Relaxed crystal structures

Tl2AlF5 (P4/mmm), relaxed in r2SCAN+rVV10:
{"group": "P4/mmm", "cell": {"a": 6.164, "c": 3.718}, "sites": [["Tl", "2e", 0, 0.5, 0.5], ["Al", "1a", 0, 0, 0], ["F", "1b", 0, 0, 0.5], ["F", "4j", 0.2054, 0.2054, 0]]}

CsTlF2 (Pmmn), relaxed in r2SCAN+rVV10:
{"group": "Pmmn", "origin": 2, "cell": {"a": 4.399, "b": 6.703, "c": 6.272}, "sites": [["Tl", "2a", 0.25, 0.25, 0.4064], ["Cs", "2b", 0.25, 0.75, 0.0927], ["F", "4e", 0.25, 1.0147, 0.7113]]}

RbTlF2 (P4/nmm), relaxed in r2SCAN+rVV10:
{"group": "P4/nmm", "origin": 2, "cell": {"a": 4.668, "c": 7.193}, "sites": [["Tl", "2c", 0.25, 0.25, 0.4213], ["Rb", "2c", 0.25, 0.25, 0.9418], ["F", "4f", 0.75, 0.25, 0.2396]]}

CsTlF2 (P21/m), relaxed in r2SCAN+rVV10:
{"group": "P2_1/m", "cell": {"a": 4.195, "b": 4.231, "c": 10.606, "beta": 91.73}, "sites": [["Cs", "2e", 0.2301, 0.25, 0.3619], ["Tl", "2e", 0.1902, 0.25, 0.8927], ["F", "2e", 0.2827, 0.25, 0.6435], ["F", "2e", 0.4846, 0.25, 0.1094]]}

KTlF2 (P21/m), relaxed in r2SCAN+rVV10:
{"group": "P2_1/m", "cell": {"a": 3.795, "b": 3.797, "c": 10.926, "beta": 91.37}, "sites": [["K", "2e", 0.243, 0.25, 0.3826], ["Tl", "2e", 0.2825, 0.25, 0.8738], ["F", "2e", 0.1835, 0.25, 0.1531], ["F", "2e", 0.2582, 0.25, 0.6254]]}

CsTlF2 (P21/m), relaxed in r2SCAN:
{"group": "P2_1/m", "cell": {"a": 7.491, "b": 4.01, "c": 7.114, "beta": 111.11}, "sites": [["Cs", "2e", 0.7386, 0.25, 0.9411], ["Tl", "2e", 0.231, 0.25, 0.5319], ["F", "2e", 0.0514, 0.25, 0.7526], ["F", "2e", 0.5761, 0.25, 0.2549]]}

RbTl2F3 (C2/c), relaxed in r2SCAN+rVV10:
{"group": "C2/c", "cell": {"a": 5.962, "b": 16.941, "c": 5.949, "beta": 99.9}, "sites": [["Rb", "4d", 0.25, 0.25, 0.5], ["Tl", "8f", 0.7693, 0.4318, 0.4793], ["F", "4e", 0, 0.3695, 0.25], ["F", "4e", 0, 0.6553, 0.25], ["F", "4e", 0, 0.8452, 0.25]]}

Tl3AlF6 (C2/m), relaxed in r2SCAN+rVV10:
{"group": "C2/m", "cell": {"a": 10.208, "b": 5.795, "c": 6.62, "beta": 121.5}, "sites": [["Tl", "2a", 0, 0, 0], ["Tl", "4i", 0.2405, 0, 0.7355], ["Al", "2d", 0, 0.5, 0.5], ["F", "4i", 0.3101, 0, 0.2383], ["F", "8j", 0.0599, 0.2767, 0.3715]]}
